Relaxed structures: amorphous Ge9Te77Se14

A learned potential made each cell by melting and quenching, and DFT then relaxed it at 0 K.

A cell of the glass, with its volume free (9 Ge, 14 Se and 77 Te atoms), relaxed in r2SCAN+rVV10:
100
Lattice="15.2202 0 0 0 15.2202 0 0 0 15.2202" pbc="T T T"
Te 9.89 1.422 0
Te 14.809 10.389 0.091
Te 7.934 5.403 0.247
Ge 12.252 10.804 0.524
Ge 10.078 3.998 0.641
Te 5.256 7.471 0.58
Te 7.224 1.295 0.835
Te 0.656 14.323 0.851
Te 4.415 11.475 0.971
Te 10.885 8.706 1.306
Te 3.06 9.029 1.35
Te 2.503 5.511 1.607
Te 11.772 13.167 1.61
Te 15.034 6.445 1.963
Se 14.187 2.688 2.712
Se 7.387 14.715 2.657
Se 10.71 4.838 2.813
Te 5.271 3.655 2.936
Te 8.052 10.432 2.879
Te 3.055 12.89 2.973
Te 12.257 7.84 3.579
Te 0.693 9.786 3.663
Se 10.785 1.206 3.756
Se 2.066 1.587 3.779
Ge 12.118 3.194 3.769
Te 14.032 13.932 4.088
Te 8.396 7.956 4.163
Te 13.293 10.333 4.274
Te 7.599 3.354 4.387
Te 10.256 12.078 4.443
Ge 7.151 0.798 4.684
Ge 0.314 2.919 4.66
Te 4.442 11.198 4.809
Ge 3.965 2.488 4.867
Te 5.949 6.995 4.938
Te 1.346 5.288 4.987
Te 7.295 12.038 5.063
Se 4.995 0.491 5.64
Te 0.991 13.237 5.634
Se 12.649 4.156 5.828
Ge 10.639 0.739 6.08
Te 1.695 8.961 6.139
Te 12.008 13.581 6.238
Se 8.422 15.18 6.524
Te 3.842 4.314 6.748
Te 14.516 1.783 6.802
Te 15.11 7.022 6.91
Te 10.622 7.128 7.138
Te 5.379 8.477 7.195
Te 3.666 12.138 7.416
Te 1.381 0.073 7.53
Te 10.708 2.968 7.55
Te 6.514 3.747 7.582
Se 12.294 10.3 7.93
Te 6.208 12.821 8.236
Te 9.283 9.16 8.41
Se 10.159 13.159 8.453
Se 7.158 7.736 8.887
Te 13.923 8.81 9.107
Te 12.205 6.293 9.193
Te 14.156 13.628 9.271
Te 14.927 3.459 9.644
Te 2.882 7.046 9.613
Te 9.212 1.98 9.834
Te 11.792 12.163 10.055
Te 5.418 14.971 10.131
Te 2.247 2.597 10.214
Te 5.726 3.597 10.247
Te 0.38 11.532 10.376
Te 2.745 13.149 10.41
Te 11.767 1.255 10.838
Te 4.398 10.73 11.045
Te 9.353 5.56 11.164
Te 4.882 6.061 11.33
Te 8.022 14.722 11.273
Se 8.161 10.912 11.392
Te 1.201 7.7 11.648
Te 6.742 8.773 11.894
Se 14.581 0.56 12.146
Te 14.529 4.779 12.072
Te 12.068 8.768 12.141
Te 11.024 14.233 12.277
Ge 1.991 0.935 12.393
Te 4.794 1.443 12.663
Te 7.422 4.385 12.903
Te 2.755 9.763 12.949
Te 6.996 12.617 13.045
Te 10.12 7.193 13.345
Ge 14.437 2.527 13.422
Te 10.733 10.911 13.589
Te 2.221 13.645 13.832
Te 2.819 4.746 14.185
Te 11.831 4.88 14.181
Te 13.361 14.095 14.611
Te 6.859 9.403 14.703
Te 1.515 2.353 14.776
Te 4.761 14.818 14.777
Te 14.308 7.685 14.867
Se 12.788 2.447 15.087
Te 8.885 12.902 15.122

A cell of the glass, with its volume free (9 Ge, 14 Se and 77 Te atoms), relaxed in r2SCAN+rVV10:
100
Lattice="15.2717 0 0 0 15.2717 0 0 0 15.2717" pbc="T T T"
Se 6.444 9.381 0.133
Te 3.548 15.111 0.487
Te 1.783 11.198 0.741
Te 7.915 1.187 0.809
Se 6.678 12.691 0.786
Te 3.762 3.956 0.866
Te 14.388 8.101 0.871
Te 10.527 4.32 1.011
Se 10.07 10.802 0.968
Te 0.904 15.249 1.099
Te 15.012 4.054 1.306
Te 11.754 8.139 1.981
Se 7.793 6.57 2.318
Ge 7.434 14.359 2.318
Te 5.911 3.084 2.42
Ge 6.581 8.674 2.41
Te 10.837 1.952 2.639
Ge 4.42 0.937 2.719
Te 3.398 10.988 3.13
Ge 9.343 11.344 3.148
Te 11.61 5.717 3.263
Se 4.459 8.274 3.367
Te 1.884 5.488 3.516
Se 9.399 13.692 3.532
Te 14.167 11.666 3.681
Te 13.282 2.398 3.909
Se 2.624 13.42 3.93
Se 5.747 14.619 3.938
Se 7.34 10.326 3.952
Te 13.317 14.278 4.028
Te 2.452 1.578 4.319
Te 4.488 5.603 4.614
Te 8.96 6.531 4.578
Te 0.812 8.929 4.645
Te 11.148 10.315 4.742
Ge 0.855 12.544 5.196
Te 8.391 3.355 5.5
Te 0.443 4.959 5.795
Te 14.146 7.31 5.813
Te 4.05 2.987 5.998
Te 12.119 1.621 6.336
Te 7.675 0.823 6.393
Te 6.485 7.155 6.37
Te 11.237 12.503 6.537
Te 15.035 14.521 6.477
Te 5.087 11.881 6.764
Te 1.52 10.617 6.883
Te 7.74 12.451 6.996
Te 13.482 11.008 7.154
Te 11.356 4.086 7.291
Te 9.158 8.647 7.409
Te 3.979 14.361 7.436
Te 7.158 4.917 7.855
Te 2.607 6.939 7.992
Te 9.441 0.425 8.521
Te 1.494 13.238 8.689
Te 1.6 1.818 8.901
Te 13.63 4.726 8.857
Te 12.637 14.501 9.112
Te 8.478 10.767 9.209
Se 9.947 7.205 9.402
Te 4.596 8.307 9.456
Te 9.109 2.903 9.672
Te 14.095 12.164 9.668
Te 5.529 15.212 9.717
Te 14.918 8.255 9.948
Te 3.526 3.544 9.992
Te 1.716 5.636 10.231
Te 5.973 6.194 10.47
Te 5.537 11.402 10.923
Ge 0.261 1.671 11.154
Te 13.345 3.203 11.155
Te 1.339 10.088 11.221
Te 9.295 8.623 11.399
Te 7.7 13.02 11.43
Te 11.217 14.541 11.547
Te 7.346 2.224 11.72
Te 3.78 15.089 11.785
Te 13.146 7.654 12.007
Se 0.068 14.636 11.961
Te 11.92 10.075 12.347
Te 10.649 5.133 12.411
Te 3.254 8.539 12.616
Te 3.739 12.411 12.751
Te 1.769 2.851 12.984
Se 8.85 11.365 13.037
Ge 13.291 14.839 13.155
Te 9.56 2.804 13.447
Te 14.491 11.435 13.383
Te 5.064 3.794 13.667
Te 7.355 5.423 14.119
Se 13.161 1.705 14.222
Te 14.282 5.907 14.52
Te 10.211 6.864 14.538
Te 5.289 7.195 14.798
Se 13.138 13.151 14.814
Ge 0.177 2.059 14.917
Te 10.099 14.785 15.028
Ge 8.847 12.53 15.096
Te 2.132 8.6 15.236

A cell of the glass, with its volume free (9 Ge, 14 Se and 77 Te atoms), relaxed in r2SCAN+rVV10:
100
Lattice="15.1961 0 0 0 15.1961 0 0 0 15.1961" pbc="T T T"
Te 4.046 2.907 0.098
Te 10.484 8.979 0.309
Ge 4.707 0.399 0.695
Te 0.02 4.63 0.799
Te 14.668 1.87 1.12
Te 8.456 14.83 1.168
Te 4.918 7.199 1.306
Te 2.45 10.822 1.294
Se 2.615 14.684 1.321
Te 13.53 14.02 1.438
Te 14.248 8.21 1.468
Te 9.143 2.798 1.601
Te 8.348 12.105 1.956
Te 12.835 4.958 2.198
Se 6.228 0.321 2.491
Te 12.202 10.59 2.669
Te 9.491 7.088 2.789
Te 2.415 6.476 3.02
Te 7.23 9.002 3.434
Te 0.649 12.945 3.382
Te 10.902 1.181 3.647
Te 6.651 4.509 3.607
Te 10.514 12.657 3.646
Te 0.554 8.635 3.713
Te 5.102 11.007 3.652
Te 15.135 1.672 3.78
Te 4.127 3.461 4.051
Te 13.762 4.089 4.681
Te 11.217 8.145 4.687
Te 14.175 11.207 4.672
Te 4.579 14.113 4.768
Te 4.124 7.216 5.14
Te 11.045 3.45 5.283
Te 3.452 9.828 5.611
Te 12.596 15.003 5.737
Te 8.892 10.115 5.753
Te 4.91 1.503 5.866
Te 8.502 1.001 6.07
Te 7.629 4.954 6.127
Te 2.519 13.309 6.518
Te 1.811 1.924 6.787
Se 6.929 11.522 6.86
Te 11.378 6.283 7.032
Te 0.412 6.645 7.103
Te 6.916 7.585 7.066
Ge 10.66 0.291 7.341
Te 14.335 2.39 7.563
Te 13.679 8.579 7.765
Te 0.337 10.662 8.248
Te 10.572 10.079 8.266
Se 4.463 4.519 8.439
Se 10.088 13.457 8.491
Te 7.203 1.174 8.57
Ge 5.119 6.784 8.811
Se 11.188 1.996 8.94
Te 2.958 8.296 8.925
Te 3.68 13.79 8.932
Te 0.022 4.679 9.004
Te 6.917 10.119 9.009
Te 10.016 7.499 9.123
Te 2.825 1.307 9.291
Te 12.942 13.548 9.945
Ge 8.439 14.512 9.883
Te 8.248 4.795 9.966
Te 4.332 10.478 10.047
Ge 11.775 0.557 10.761
Ge 4.503 4.438 10.833
Te 0.406 13.783 10.943
Se 0.221 1.547 10.981
Te 0.826 10.921 10.985
Se 6.995 12.989 10.969
Te 6.279 6.438 11.296
Te 12.248 9.289 11.421
Se 5.519 2.395 11.599
Te 2.113 5.033 11.675
Se 9.663 0.059 11.824
Te 13.546 5.417 11.798
Te 14.653 8.003 11.804
Se 8.475 9.381 12.052
Te 9.135 11.861 12.248
Te 13.216 2.063 12.311
Te 9.384 3.596 12.285
Te 3.746 8.303 12.734
Se 3.455 13.221 13.131
Te 2.052 1.99 13.186
Te 9.981 6.01 13.577
Te 11.812 10.811 13.717
Te 5.613 14.531 13.668
Te 6.544 3.168 13.793
Te 14.722 13.705 13.912
Se 12.416 5.501 14.134
Te 3.11 5.991 14.195
Ge 1.919 14.728 14.224
Ge 7.985 9.089 14.424
Te 6.278 11.029 14.8
Te 11.082 2.249 14.907
Te 11.233 14.603 14.94
Se 7.159 6.936 14.978
Te 0.235 10.32 15.039
Ge 4.241 9.388 15.122

A cell of the glass, with its volume free (9 Ge, 14 Se and 77 Te atoms), relaxed in r2SCAN+rVV10:
100
Lattice="15.4035 0 0 0 15.4035 0 0 0 15.4035" pbc="T T T"
Te 10.174 2.331 0.415
Te 14.527 2.566 0.407
Te 3.748 6.581 0.535
Te 6.146 5.409 0.696
Se 2.885 2.31 0.791
Te 9.551 7.238 0.753
Te 10.019 11.501 0.773
Te 3.059 14.668 0.826
Te 6.368 11.923 0.966
Te 13.26 14.155 1.006
Te 6.28 1.439 1.572
Te 3.239 11.869 1.58
Te 11.742 4.055 1.924
Se 4.474 9.018 1.94
Te 0.557 11.057 2.02
Te 13.111 8.49 2.464
Te 10.292 9.244 2.531
Te 8.834 1.167 2.592
Te 0.627 7.606 2.578
Te 0.148 4.852 2.872
Te 9.649 5.547 2.941
Te 5.963 3.825 3.102
Te 13.606 0.174 3.322
Te 3.127 4.009 3.314
Te 6.606 9.085 3.282
Te 9.977 12.635 3.33
Te 7.099 12.811 3.764
Te 4.59 14.982 4.128
Te 11.477 1.2 4.816
Te 13.062 12.096 4.813
Te 13.467 5.063 4.945
Se 0.862 14.06 4.878
Ge 0.302 11.636 4.974
Te 0.224 8.521 5.246
Te 3.562 5.759 5.431
Te 3.517 11.032 5.47
Te 7.468 15.037 5.474
Ge 3.073 13.649 5.696
Te 12.524 9.568 5.87
Te 6.127 9.04 6.036
Te 10.194 14.433 6.01
Se 7.858 3.212 6.408
Te 9.855 10.421 6.476
Te 8.347 7.482 6.627
Te 15.147 6.162 6.834
Te 1.224 2.19 6.935
Te 11.058 5.237 6.952
Te 14.305 14.988 7.08
Te 3.147 4.018 7.596
Te 6.781 5.283 7.56
Te 9.843 2.66 7.905
Te 14.305 3.379 7.896
Ge 2.829 10.399 7.932
Te 0.293 11.208 7.885
Se 2.998 14.428 7.971
Se 2.78 8.033 8.188
Ge 0.765 13.757 8.492
Te 5.739 1.561 8.805
Te 12.343 15.229 9.077
Te 8.211 0.381 9.242
Se 12.131 5.59 9.209
Te 9.752 10.964 9.217
Te 11.164 8.058 9.39
Se 4.13 11.715 9.414
Se 6.481 8.769 9.541
Te 12.138 12.387 9.737
Te 8.379 5.174 10.094
Ge 2.784 7.293 10.541
Te 14.654 3.045 10.653
Se 4.499 5.608 10.772
Te 0.647 5.962 10.917
Ge 6.528 6.825 10.925
Ge 5.035 10.109 10.895
Te 0.373 13.621 11.055
Ge 4.84 1.154 11.237
Se 2.561 1.829 11.276
Te 12.068 2.148 11.327
Te 13.57 10.271 11.546
Se 4.511 14.283 11.891
Te 8.483 0.624 12.099
Te 11.517 8.135 12.116
Se 3.273 9.034 12.083
Ge 2.26 15.006 12.166
Te 10.548 13.151 12.503
Te 6.33 11.603 12.613
Te 8.525 9.886 12.721
Te 6.503 2.426 12.791
Te 9.671 5.751 12.846
Te 11.901 4.142 13.306
Te 6.961 7.678 13.371
Te 0.166 4.243 13.767
Te 12.961 11.667 13.84
Te 13.291 0.571 14.274
Se 1.317 14.652 14.341
Te 3.021 4.014 14.41
Te 0.043 7.82 14.442
Te 0.275 10.591 14.588
Te 9.627 14.288 14.98
Te 6.763 14.268 15.054
Te 12.795 7.409 15.269

A cell of the glass, with its volume free (9 Ge, 14 Se and 77 Te atoms), relaxed in r2SCAN+rVV10:
100
Lattice="15.1387 0 0 0 15.1387 0 0 0 15.1387" pbc="T T T"
Te 6.088 14.239 0.14
Ge 0.379 10.896 0.26
Te 6.313 1.936 0.541
Te 4.622 10.84 0.699
Te 2.49 2.312 0.954
Te 14.853 5.263 1.332
Te 12.473 13.628 1.354
Te 12.503 1.236 1.518
Se 0.435 8.881 1.506
Se 0.861 12.739 1.691
Te 8.792 1.768 2.125
Te 8.621 14.097 2.184
Te 3.469 4.604 2.322
Ge 3.139 12.291 2.271
Te 9.19 7.635 2.636
Se 6.437 11.081 2.586
Te 7.674 4.82 2.667
Te 9.772 10.353 2.702
Te 4.227 14.629 2.665
Te 0.483 1.438 3.215
Te 11.986 4.373 3.195
Te 12.958 6.894 3.633
Te 12.422 10.406 3.57
Te 4.853 7.433 3.927
Te 12.37 13.112 4.228
Ge 5.168 10.051 4.297
Se 3.032 11.114 4.391
Te 4.423 3.238 4.485
Te 2.112 14.863 4.635
Te 2.246 7.333 4.798
Te 9.539 1.598 5.027
Te 0.066 3.802 5.022
Te 8.904 13.511 4.959
Te 9.883 4.37 5.15
Se 8.387 7.375 5.25
Te 0.177 9.871 5.6
Te 6.69 14.99 6.021
Te 12.828 0.968 6.15
Te 14.154 6.35 6.16
Te 8.79 9.584 6.32
Te 2.539 4.04 6.491
Te 6.206 10.655 6.643
Te 0.405 12.681 6.822
Se 4.64 13.575 6.818
Te 7.102 3.918 7.049
Te 12.877 9.512 6.99
Te 3.694 0.841 7.261
Te 2.755 8.353 7.434
Te 12.25 12.388 7.4
Se 9.717 12.442 7.645
Te 14.983 0.301 7.774
Te 10.571 0.833 7.926
Te 5.313 7.494 7.87
Te 4.931 4.855 8.841
Te 0.599 5.509 8.777
Te 11.072 3.363 8.947
Se 8.849 6.626 9.033
Te 7.559 0.291 9.11
Ge 8.608 4.252 9.123
Te 14.702 3.023 9.413
Te 0.863 11.65 9.383
Te 14.003 8.936 9.514
Te 4.997 1.363 9.718
Te 12.668 6.476 9.967
Te 1.79 14.642 10.521
Te 6.74 11.935 10.625
Te 9.963 12.85 10.617
Te 10.441 10.039 10.706
Se 12.852 0.361 10.838
Te 2.835 5.667 10.939
Te 3.624 8.797 10.865
Te 1.93 2.265 11.126
Te 10.182 6.934 11.194
Se 4.35 11.32 11.4
Te 7.618 3.715 11.511
Te 8.365 1.052 11.784
Te 14.19 11.656 11.776
Ge 14.666 14.242 11.826
Ge 8.147 10.19 11.963
Te 6.965 7.886 12.268
Te 13.336 4.164 12.358
Se 0.229 7.74 12.837
Ge 12.963 1.545 12.913
Te 4.661 5.287 13.199
Ge 2.415 8.616 13.186
Te 4.043 14.331 13.297
Te 4.086 1.975 13.404
Te 10.186 13.282 13.409
Se 14.722 0.242 13.921
Se 2.242 10.93 13.893
Te 10.82 1.593 14.45
Te 0.578 3.658 14.372
Te 11.459 4.987 14.392
Te 8.834 11.044 14.375
Se 13.415 11.184 14.369
Te 11.952 7.722 14.453
Te 3.566 7.095 14.998
Te 7.765 7.959 15.014
Te 7.354 5.132 15.077
Ge 14.499 7.465 15.051

A cell of the glass, with its volume free (9 Ge, 14 Se and 77 Te atoms), relaxed in r2SCAN+rVV10:
100
Lattice="15.2288 0 0 0 15.2288 0 0 0 15.2288" pbc="T T T"
Se 0.826 10.734 0.077
Te 5.096 13.464 0.605
Te 9.356 7.616 0.926
Te 5.216 5.608 1.389
Te 3.858 1.712 1.455
Te 0.265 14.647 1.506
Se 12.867 11.514 1.637
Te 2.428 4.057 1.812
Te 7.92 11.492 1.809
Ge 15.196 12.094 1.842
Te 15.126 2.745 2.01
Te 11.975 4.315 2.044
Te 14.705 7.525 2.345
Te 8.206 2.365 2.378
Te 9.474 5.411 2.636
Te 3.024 8.232 2.574
Te 9.979 14.057 2.929
Te 9.359 9.47 3.045
Te 7.325 15.102 3.355
Te 5.578 8.318 3.675
Te 6.427 3.999 3.832
Se 0.843 11.233 3.919
Te 11.482 0.927 4.045
Ge 1.022 14.935 3.988
Te 4.63 1.461 4.169
Te 5.616 11.057 4.194
Te 13.363 9.157 4.307
Te 13.157 5.167 4.422
Te 3.426 14.139 4.521
Te 0.399 2.121 4.676
Te 1.846 5.986 4.778
Ge 15.189 13.077 5.212
Te 11.431 7.404 5.336
Se 12.847 12.619 5.25
Te 9.499 3.165 6.013
Se 8.221 6.791 6.122
Ge 12.117 14.717 6.105
Te 6.751 13.655 6.213
Te 4.459 4.918 6.354
Te 3.838 10.875 6.424
Te 12.116 3.652 6.619
Te 4.256 7.757 6.734
Te 14.859 9.515 6.714
Te 10.524 10.034 6.7
Te 0.553 5.37 7.102
Te 7.974 9.05 7.269
Se 1.046 12.715 7.313
Se 13.816 0.561 7.41
Te 6.317 1.017 7.407
Se 10.127 14.365 7.352
Se 2.325 1.945 7.747
Ge 8.566 4.963 7.667
Te 5.639 12.026 8.216
Te 6.198 4.246 8.525
Te 13.76 7.761 8.468
Ge 14.686 13.914 8.596
Te 3.924 0.247 8.66
Te 2.392 7.428 8.835
Se 13.07 12.292 9.232
Te 11.452 9.098 9.42
Ge 11.044 13.507 9.361
Se 9.98 5.457 9.536
Te 2.134 3.806 9.721
Te 13.657 3.212 9.816
Te 2.867 10.074 9.756
Te 10.838 3.079 10.154
Se 9.622 11.794 10.233
Te 0.944 15.019 10.424
Te 7.594 13.306 10.697
Te 5.81 9.062 11.069
Se 11.292 15.152 11.092
Te 0.379 10.526 11.155
Te 13.401 5.606 11.323
Te 7.883 2.219 11.629
Te 3.832 2.905 11.623
Te 0.739 6.46 11.721
Te 8.547 8.641 11.677
Ge 9.038 15.115 11.904
Te 4.631 6.765 12.121
Te 1.446 12.831 12.149
Te 11.874 8.441 12.312
Te 12.766 11.251 12.774
Te 7.383 6.043 13.123
Te 2.508 1.2 13.438
Te 13.972 13.896 13.617
Te 0.198 2.698 13.673
Te 10.257 5.366 13.685
Se 11.818 2.094 13.929
Te 6.066 15.162 13.874
Te 8.749 10.322 13.975
Te 1.47 5.158 14.244
Te 9.337 2.814 14.268
Te 4.432 11.243 14.357
Te 8.882 14.673 14.506
Te 6.107 3.937 14.589
Te 3.637 7.53 14.898
Te 6.349 9.361 15.048
Ge 13.723 10.288 15.004
Te 13.191 7.75 15.224
Te 11.913 15.036 15.152
